Relaxed structures from a DFT study of a regular Si-Si bond near the interface of SiO2 on Si(001) (model 2)

They can include metastable forms and reference structures, such as a clean host or a free molecule. Learned potentials proposed many of the starting structures, and made any amorphous part.

A periodic cell (H6O84Si167, charge +2), relaxed in r2SCAN:
257
Lattice="12.1738 0 0 0 12.1738 0 0.0833 -0.0539 29.9199" pbc="T T T"
H 12.137 8.173 0.069
Si 9.069 6.931 0.197
Si 7.013 10.736 0.522
Si 4.111 5.24 0.661
O 7.859 7.914 0.677
Si 0.93 0.395 0.811
O 8.61 5.556 0.925
H 3.521 1.221 1.129
Si 10.065 2.991 1.085
O 3.874 6.789 1.074
Si 11.162 7.738 1.083
Si 4.909 1.748 1.209
Si 0.028 4.08 1.205
O 2.032 11.406 1.158
Si 10.9 11.63 1.257
Si 7.31 8.837 1.925
O 2.972 9.082 1.914
Si 6.143 0.038 2.202
Si 8.735 4.574 2.227
Si 1.132 2.32 2.294
Si 4.738 3.745 2.363
Si 3.541 7.635 2.421
Si 9.913 1.13 2.485
Si 12.054 6.048 2.454
Si 10.98 9.634 2.459
Si 2.503 10.552 2.463
Si 6.736 4.256 3.53
Si 5.593 7.987 3.523
Si 7.921 0.646 3.637
Si 9.018 9.175 3.631
Si 4.355 11.487 3.62
Si 2.959 2.989 3.672
Si 1.783 6.65 3.712
Si 10.274 5.441 3.82
Si 0.612 10.209 3.838
Si 11.643 1.804 3.871
Si 6.132 6.108 4.897
Si 3.677 1.15 4.979
Si 7.304 2.463 4.992
Si 9.635 7.33 5.039
Si 4.933 9.698 5.018
Si 8.481 10.979 5.024
Si 2.399 4.814 5.052
Si 0.035 12.091 5.134
Si 10.975 3.642 5.162
Si 1.219 8.408 5.165
Si 4.287 5.468 6.311
Si 1.89 0.559 6.416
Si 5.485 1.82 6.354
Si 9.106 3.026 6.425
Si 7.847 6.693 6.414
Si 11.485 7.877 6.439
Si 3.09 9.084 6.411
Si 6.695 10.354 6.419
Si 10.325 11.532 6.417
Si 0.616 4.262 6.489
Si 4.885 3.649 7.719
Si 3.677 7.255 7.748
Si 6.085 0.001 7.752
Si 9.732 1.187 7.768
Si 1.254 2.388 7.775
Si 8.505 4.864 7.765
Si 12.15 6.079 7.818
Si 7.272 8.517 7.774
Si 10.931 9.711 7.789
Si 2.471 10.904 7.779
Si 7.915 0.583 9.119
Si 11.582 1.778 9.117
Si 3.068 3.037 9.116
Si 6.681 4.249 9.127
Si 1.823 6.716 9.128
Si 5.447 7.915 9.141
Si 9.094 9.117 9.138
Si 0.616 10.33 9.123
Si 4.28 11.571 9.13
Si 10.311 5.462 9.156
Si 3.664 1.201 10.499
Si 7.288 2.392 10.466
Si 10.951 3.598 10.461
Si 2.445 4.869 10.456
Si 6.101 6.096 10.477
Si 9.727 7.308 10.497
Si 1.22 8.527 10.518
Si 4.858 9.745 10.507
Si 8.52 10.941 10.501
Si 12.189 12.13 10.512
Si 9.113 2.968 11.813
Si 0.597 4.256 11.789
Si 4.261 5.49 11.819
Si 6.685 10.373 11.85
Si 1.853 0.572 11.875
Si 5.483 1.798 11.872
Si 7.895 6.737 11.858
Si 11.535 7.949 11.861
Si 3.025 9.194 11.884
Si 10.362 11.508 11.872
Si 1.249 2.445 13.138
Si 8.503 4.83 13.091
Si 12.121 6.072 13.129
Si 9.713 1.139 13.206
Si 4.906 3.668 13.17
Si 3.689 7.332 13.157
Si 7.352 8.601 13.23
Si 10.975 9.728 13.331
Si 6.032 12.132 13.267
Si 2.421 10.954 13.36
Si 1.779 6.756 14.389
Si 11.595 1.805 14.451
Si 3.076 3.048 14.502
Si 6.729 4.279 14.533
Si 10.264 5.442 14.463
Si 5.506 7.98 14.521
Si 7.874 0.525 14.599
Si 9.133 9.182 14.714
Si 0.589 10.365 14.774
Si 4.268 11.514 14.752
Si 2.562 4.997 15.687
Si 7.408 2.453 15.842
Si 10.971 3.614 15.768
Si 6.359 6.216 15.821
Si 9.405 7.126 15.877
Si 12.14 0.157 16.025
Si 3.667 1.291 15.96
Si 1.152 8.367 15.983
Si 4.859 9.589 16.128
Si 8.483 10.996 16.171
O 7.871 6.663 16.43
Si 0.61 4.491 16.942
Si 4.219 6.052 17.033
Si 11.484 7.301 17.141
Si 5.572 1.996 17.199
Si 9.349 2.619 17.193
Si 10.099 0.287 17.268
Si 1.795 0.918 17.342
Si 3.208 8.243 17.298
O 12.133 5.864 17.584
Si 6.747 9.965 17.558
O 5.331 3.353 18.058
O 6.032 0.855 18.243
H 2.171 11.965 18.232
Si 1.464 3.002 18.511
O 11.331 8.089 18.538
O 9.122 3.402 18.634
Si 4.278 4.405 18.698
O 2.997 8.536 18.897
O 2.902 3.599 19.01
Si 6.017 11.619 19.029
O 9.891 10.168 19.171
O 8.831 7.846 19.42
Si 7.279 8.39 19.367
Si 10.479 11.655 19.429
O 6.246 7.127 19.496
Si 10.236 8.65 19.566
O 4.52 11.391 19.611
O 0.472 2.934 19.782
O 12.053 11.674 19.861
O 4.874 4.942 20.093
Si 8.894 3.225 20.241
O 7.059 11.706 20.267
O 7.888 1.987 20.474
Si 2.934 8.339 20.512
H 7.061 9.213 20.577
O 9.637 0.071 20.679
Si 5.375 6.37 20.663
O 2.32 0.036 20.788
O 10.309 2.888 20.935
O 1.433 7.926 20.939
Si 8.107 0.487 21.037
O 8.237 4.511 20.974
O 4.063 7.269 20.993
O 10.966 8.672 20.992
Si 3.65 11.288 20.972
Si 11.89 2.752 21.198
O 3.25 9.749 21.213
Si 0.749 12.099 21.18
Si 12.193 7.91 21.732
O 0.157 1.308 21.764
O 11.717 6.372 21.796
O 6.308 6.004 21.939
O 4.553 11.747 22.219
O 0.125 3.85 22.285
Si 7.339 4.795 22.311
O 0.661 10.969 22.302
H 7.911 0.389 22.483
O 6.585 3.42 22.749
Si 12.014 5.286 22.944
O 0.118 8.622 23.192
O 8.251 5.228 23.582
Si 12.224 10.2 23.57
O 1.16 5.782 23.71
Si 4.593 0.02 23.768
O 4.959 1.585 23.761
O 10.713 10.743 23.787
O 10.82 5.298 24.014
Si 6.116 2.644 24.097
O 3.137 11.913 24.419
Si 9.431 4.787 24.609
O 5.707 11.399 24.613
O 9.552 3.173 24.725
O 7.334 1.845 24.823
O 8.205 10.643 24.76
O 6.321 8.879 24.945
O 0.96 10.488 24.884
O 3.241 5.203 25.015
O 5.612 6.351 24.956
Si 9.726 11.094 25.02
O 5.506 3.744 25.101
O 9.671 0.535 25.233
Si 1.657 5.391 25.181
Si 6.725 10.392 25.332
Si 8.837 1.911 25.434
Si 4.748 5.096 25.501
Si 2.388 10.973 25.49
O 0.975 3.966 25.6
Si 6.051 7.602 25.878
O 3.316 9.702 25.874
O 9.208 5.455 26.071
O 1.282 6.605 26.194
O 10.3 10.176 26.223
O 2.913 2.423 26.546
O 7.384 7.25 26.724
O 0.449 1.546 26.82
Si 1.382 2.896 26.752
O 4.863 7.906 26.932
O 2.151 11.741 26.892
O 8.766 2.225 27.02
O 6.668 10.54 26.968
H 3.632 2.656 27.142
O 4.729 5.162 27.121
Si 8.28 6.023 27.264
Si 3.728 8.989 27.276
O 12.017 8.491 27.496
Si 1.093 7.423 27.577
Si 11.129 9.863 27.561
Si 0.9 0.219 27.666
O 7.311 4.814 27.765
O 2.425 8.288 27.927
O 12 11.2 27.861
O 5.436 2.918 28.081
O 1.161 3.681 28.137
Si 5.776 4.511 28.147
O 5.497 0.291 28.262
O 4.409 10.05 28.316
Si 5.819 10.864 28.331
O 9.28 0.138 28.495
Si 8.872 1.708 28.527
O 9.157 6.585 28.517
O 0.917 6.274 28.734
O 10.006 9.768 28.761
Si 5.865 1.671 29.029
O 1.269 0.729 29.17
O 7.457 1.803 29.303
Si 1.315 4.782 29.28
O 9.879 2.624 29.404
O 5.496 5.119 29.615
Si 9.388 11.073 29.568
O 2.877 4.719 29.767

A periodic cell (H6O84Si167, charge +1, net moment 1 μB), relaxed in r2SCAN:
257
Lattice="12.1738 0 0 0 12.1738 0 0.0833 -0.0539 29.9199" pbc="T T T"
H 12.13 8.179 0.062
Si 9.068 6.942 0.202
Si 7.019 10.743 0.531
Si 4.11 5.246 0.665
O 7.855 7.927 0.668
Si 0.931 0.402 0.814
O 8.606 5.568 0.926
H 3.522 1.229 1.123
Si 10.061 3.001 1.087
O 3.874 6.797 1.067
Si 11.163 7.748 1.086
Si 4.909 1.755 1.214
Si 0.025 4.089 1.21
O 2.037 11.415 1.151
Si 10.904 11.637 1.257
Si 7.312 8.841 1.932
O 2.979 9.092 1.9
Si 6.143 0.046 2.207
Si 8.733 4.584 2.228
Si 1.131 2.328 2.295
Si 4.737 3.752 2.367
Si 3.541 7.644 2.418
Si 9.916 1.142 2.482
Si 12.053 6.059 2.457
Si 10.986 9.646 2.462
Si 2.507 10.559 2.459
Si 6.737 4.265 3.532
Si 5.59 7.995 3.515
Si 7.924 0.655 3.636
Si 9.024 9.183 3.625
Si 4.353 11.493 3.618
Si 2.957 2.998 3.676
Si 1.789 6.663 3.707
Si 10.273 5.45 3.82
Si 0.623 10.216 3.833
Si 11.644 1.808 3.872
Si 6.13 6.118 4.896
Si 3.676 1.157 4.977
Si 7.305 2.471 4.991
Si 9.636 7.341 5.041
Si 4.935 9.707 5.017
Si 8.485 10.987 5.02
Si 2.394 4.827 5.051
Si 0.041 12.099 5.132
Si 10.972 3.649 5.159
Si 1.22 8.419 5.166
Si 4.288 5.474 6.31
Si 1.892 0.561 6.418
Si 5.485 1.825 6.352
Si 9.108 3.03 6.425
Si 7.851 6.698 6.409
Si 11.492 7.882 6.436
Si 3.096 9.089 6.408
Si 6.7 10.357 6.412
Si 10.329 11.536 6.41
Si 0.616 4.266 6.487
Si 6.089 0.007 7.746
Si 4.882 3.654 7.718
Si 3.678 7.263 7.747
Si 9.734 1.19 7.765
Si 1.251 2.393 7.773
Si 8.502 4.868 7.765
Si 12.145 6.084 7.818
Si 7.275 8.524 7.771
Si 10.933 9.72 7.785
Si 2.476 10.912 7.777
Si 7.918 0.583 9.116
Si 11.582 1.777 9.118
Si 3.067 3.037 9.116
Si 6.683 4.248 9.127
Si 1.827 6.714 9.125
Si 5.455 7.915 9.138
Si 9.101 9.118 9.132
Si 0.618 10.331 9.12
Si 4.286 11.571 9.126
Si 10.313 5.461 9.156
Si 3.664 1.202 10.496
Si 7.287 2.391 10.467
Si 10.947 3.598 10.463
Si 2.442 4.871 10.457
Si 6.099 6.097 10.477
Si 9.726 7.312 10.494
Si 1.222 8.53 10.513
Si 4.864 9.751 10.5
Si 8.522 10.943 10.496
Si 12.191 12.131 10.511
Si 9.114 2.963 11.815
Si 0.598 4.252 11.789
Si 4.266 5.485 11.819
Si 6.691 10.369 11.848
Si 1.855 0.568 11.876
Si 5.483 1.793 11.87
Si 7.902 6.732 11.856
Si 11.539 7.943 11.858
Si 3.034 9.189 11.876
Si 10.362 11.504 11.873
Si 1.247 2.442 13.139
Si 8.501 4.826 13.093
Si 12.121 6.07 13.13
Si 3.687 7.333 13.149
Si 9.71 1.136 13.209
Si 4.903 3.662 13.173
Si 7.351 8.6 13.226
Si 10.976 9.723 13.328
Si 6.032 12.128 13.266
Si 2.424 10.948 13.355
Si 1.79 6.745 14.384
Si 11.595 1.798 14.452
Si 3.077 3.041 14.501
Si 6.734 4.271 14.532
Si 10.267 5.433 14.466
Si 5.511 7.967 14.517
Si 7.871 0.52 14.6
Si 9.134 9.171 14.711
Si 0.593 10.354 14.771
Si 4.266 11.505 14.752
Si 2.55 4.987 15.69
Si 7.402 2.446 15.849
Si 10.969 3.605 15.774
Si 6.354 6.207 15.819
Si 9.402 7.117 15.876
Si 12.143 0.148 16.023
Si 3.665 1.285 15.961
Si 1.154 8.356 15.978
Si 4.858 9.577 16.123
Si 8.484 10.988 16.166
O 7.868 6.655 16.434
Si 0.608 4.484 16.947
Si 4.219 6.038 17.033
Si 11.484 7.292 17.137
Si 5.566 1.989 17.199
Si 9.349 2.609 17.191
Si 10.098 0.279 17.261
Si 1.793 0.91 17.344
Si 3.208 8.23 17.296
O 12.127 5.856 17.594
Si 6.746 9.957 17.552
O 5.317 3.338 18.071
O 6.027 0.848 18.247
H 2.164 11.954 18.232
Si 1.457 2.996 18.512
O 11.333 8.086 18.535
O 9.128 3.386 18.641
Si 4.267 4.399 18.701
O 2.997 8.532 18.897
O 2.89 3.599 19.027
Si 6.017 11.61 19.025
O 9.89 10.163 19.178
O 8.832 7.84 19.422
Si 7.278 8.385 19.359
Si 10.479 11.652 19.421
O 6.248 7.119 19.495
Si 10.236 8.644 19.561
O 4.522 11.38 19.615
O 0.464 2.92 19.787
O 12.051 11.671 19.864
O 4.87 4.934 20.098
Si 8.895 3.216 20.244
O 7.057 11.699 20.267
O 7.884 1.983 20.487
Si 2.935 8.334 20.509
H 7.06 9.203 20.573
O 9.637 0.07 20.674
Si 5.374 6.364 20.658
O 2.32 0.031 20.794
O 1.435 7.918 20.943
Si 8.107 0.478 21.035
O 10.305 2.885 20.954
O 8.237 4.506 20.974
O 4.065 7.267 20.995
O 10.966 8.664 20.991
Si 3.65 11.28 20.972
Si 11.888 2.744 21.202
O 3.246 9.742 21.217
Si 0.747 12.095 21.181
Si 12.193 7.905 21.73
O 0.156 1.3 21.773
O 11.716 6.365 21.797
O 6.307 6.001 21.938
O 4.552 11.74 22.221
O 0.128 3.844 22.291
Si 7.338 4.793 22.309
O 0.66 10.962 22.302
H 7.915 0.373 22.482
O 6.586 3.418 22.75
Si 12.014 5.28 22.945
O 0.115 8.617 23.192
O 8.25 5.228 23.58
Si 12.222 10.195 23.569
O 1.158 5.782 23.711
Si 4.592 0.017 23.768
O 4.959 1.583 23.759
O 10.711 10.741 23.788
O 10.819 5.295 24.015
Si 6.114 2.643 24.097
O 3.136 11.913 24.419
Si 9.428 4.787 24.61
O 5.706 11.4 24.616
O 9.548 3.172 24.723
O 7.331 1.845 24.826
O 8.204 10.643 24.763
O 6.32 8.88 24.948
O 0.961 10.484 24.882
O 3.241 5.209 25.014
O 5.612 6.353 24.958
Si 9.725 11.094 25.021
O 5.501 3.744 25.097
O 9.669 0.535 25.23
Si 1.656 5.397 25.184
Si 6.724 10.393 25.338
Si 8.835 1.912 25.436
Si 4.747 5.097 25.502
Si 2.386 10.973 25.491
O 0.976 3.972 25.604
Si 6.05 7.603 25.881
O 3.316 9.704 25.876
O 9.205 5.455 26.072
O 1.283 6.614 26.193
O 10.3 10.176 26.223
O 2.917 2.439 26.543
O 7.384 7.25 26.724
O 0.453 1.551 26.818
Si 1.384 2.902 26.757
O 4.86 7.908 26.933
O 2.151 11.746 26.889
O 8.768 2.228 27.02
O 6.668 10.542 26.972
O 4.728 5.163 27.121
H 3.632 2.646 27.154
Si 8.28 6.024 27.268
Si 3.729 8.994 27.28
O 12.017 8.497 27.494
Si 1.092 7.427 27.581
Si 11.126 9.868 27.564
Si 0.9 0.225 27.668
O 7.308 4.814 27.762
O 2.425 8.293 27.927
O 12 11.206 27.854
O 5.433 2.918 28.08
O 1.162 3.685 28.14
Si 5.773 4.511 28.15
O 5.499 0.294 28.263
O 4.412 10.054 28.316
Si 5.825 10.867 28.343
O 9.28 0.145 28.494
Si 8.873 1.714 28.53
O 9.156 6.588 28.518
O 0.917 6.276 28.73
O 10.004 9.776 28.761
Si 5.863 1.673 29.035
O 1.27 0.736 29.168
O 7.457 1.812 29.3
Si 1.314 4.785 29.288
O 9.878 2.636 29.4
O 5.495 5.122 29.614
Si 9.389 11.084 29.575
O 2.879 4.724 29.762
